Relaxed surfaces of GaO2Zn2N (P3m1)

Miller indices refer to the conventional cell with roughly a = 3.2 Å, c = 7.9 Å. A slab's termination, or an adsorbate's site, needn't be the most stable one. Unless it was free, the lattice is the bulk crystal's, which may come from another functional.

A (11-20) slab (7 Ga, 7 N, 14 O and 14 Zn atoms), relaxed in r2SCAN:
42
Lattice="5.5359 0 0 0 7.8881 0 0 0 23.5285" pbc="T T F"
N 3.683 7.354 6.927
O 0.064 1.879 6.969
O 1.922 4.551 6.978
Zn 3.526 5.491 7.131
Ga 5.358 0.094 7.233
Zn 1.706 2.745 7.164
Zn 4.619 2.673 8.504
O 4.638 4.586 8.534
Zn 0.939 5.322 8.504
Ga 2.793 7.879 8.536
O 2.797 1.92 8.572
N 0.963 7.313 8.576
O 0.016 1.92 10.148
Zn 1.862 2.658 10.182
O 1.865 4.585 10.157
Zn 3.715 5.332 10.164
N 3.713 7.333 10.165
Ga 0.02 7.868 10.189
O 2.792 1.919 11.764
Zn 4.643 2.648 11.764
O 4.637 4.579 11.764
Zn 0.954 5.325 11.764
N 0.956 7.327 11.764
Ga 2.8 7.867 11.764
Zn 1.862 2.658 13.347
Ga 0.02 7.868 13.34
O 0.016 1.92 13.381
O 1.865 4.585 13.372
Zn 3.715 5.332 13.365
N 3.713 7.333 13.363
O 2.797 1.92 14.956
Zn 4.619 2.673 15.025
O 4.638 4.586 14.995
Zn 0.939 5.322 15.025
N 0.963 7.313 14.952
Ga 2.793 7.879 14.993
Ga 5.358 0.094 16.295
Zn 1.706 2.745 16.365
Zn 3.526 5.491 16.398
O 0.064 1.879 16.56
O 1.922 4.551 16.55
N 3.683 7.354 16.602

A (01-14) slab (7 Ga, 7 N, 14 O and 14 Zn atoms), relaxed in r2SCAN with the first 18 atoms held:
42
Lattice="3.1962 0 0 0 13.5944 0 0 0 23.7019" pbc="T T F"
Zn 1.598 2.299 10.246
Zn 1.598 6.861 10.203
N 0 10.275 10.182
O 0 1.122 10.307
O 0 5.672 10.282
Ga 1.598 11.338 10.28
Zn 0 9.116 11.809
N 1.598 12.529 11.788
O 1.598 3.377 11.914
Zn 0 4.553 11.852
O 1.598 7.927 11.888
Ga 0 13.592 11.886
N 0 1.189 13.394
Zn 1.598 11.37 13.415
Ga 1.598 2.252 13.492
O 0 5.631 13.52
Zn 1.598 6.808 13.458
O 0 10.181 13.494
O 0 1.181 7.049
N 0 5.779 6.951
O 0 10.233 7.085
Zn 1.598 2.122 7.248
Ga 1.598 6.627 7.246
Zn 1.598 11.15 7.247
Zn 0 4.619 8.521
Zn 0 0.044 8.61
N 1.598 8.042 8.569
Ga 0 9.068 8.642
O 1.598 3.428 8.676
O 1.598 12.481 8.676
N 1.598 3.44 15.027
Zn 0 0.032 15.075
Ga 0 4.464 15.12
O 1.598 7.933 15.145
Zn 0 9.138 15.138
O 1.598 12.458 15.089
Ga 1.598 6.563 16.421
Zn 1.598 2.042 16.463
Zn 1.598 11.151 16.497
N 0 5.714 16.608
O 0 1.117 16.715
O 0 10.216 16.746

A (01-13) slab (6 Ga, 6 N, 12 O and 12 Zn atoms), relaxed in r2SCAN with the first 14 atoms held:
36
Lattice="3.1962 0 0 -1.5981 11.4532 0 0 0 24.8698" pbc="T T F"
Zn 0 4.513 10.274
O 1.598 7.848 10.783
Zn 0 9.036 10.871
N 0 0.965 11.33
Ga 1.598 2.004 11.576
O 0 5.346 12.076
Zn 1.598 6.52 12.181
O 0 9.854 12.689
Zn 1.598 11.043 12.778
N 1.598 2.972 13.236
Ga 0 4.011 13.482
O 1.598 7.353 13.983
Zn 0 8.526 14.087
O 0 0.408 14.595
O 1.598 3.903 6.996
Zn 0 4.745 7.32
N 1.598 8.477 7.537
Ga 0 9.273 7.937
Zn 1.598 2.38 8.177
O 0 1.369 8.318
O 0 5.89 8.913
Zn 1.598 7.051 8.87
N 0 10.444 9.464
Ga 0 0.044 9.597
O 1.598 3.37 10.238
Zn 1.598 1.55 14.582
N 0 4.984 15.183
Ga 1.598 6.016 15.387
O 0 9.387 15.939
Zn 1.598 10.557 16.044
Zn 0 3.47 16.367
O 1.598 2.457 16.643
Ga 0 7.862 17.023
N 1.598 6.985 17.08
Zn 1.598 0.85 17.715
O 1.598 11.376 17.826
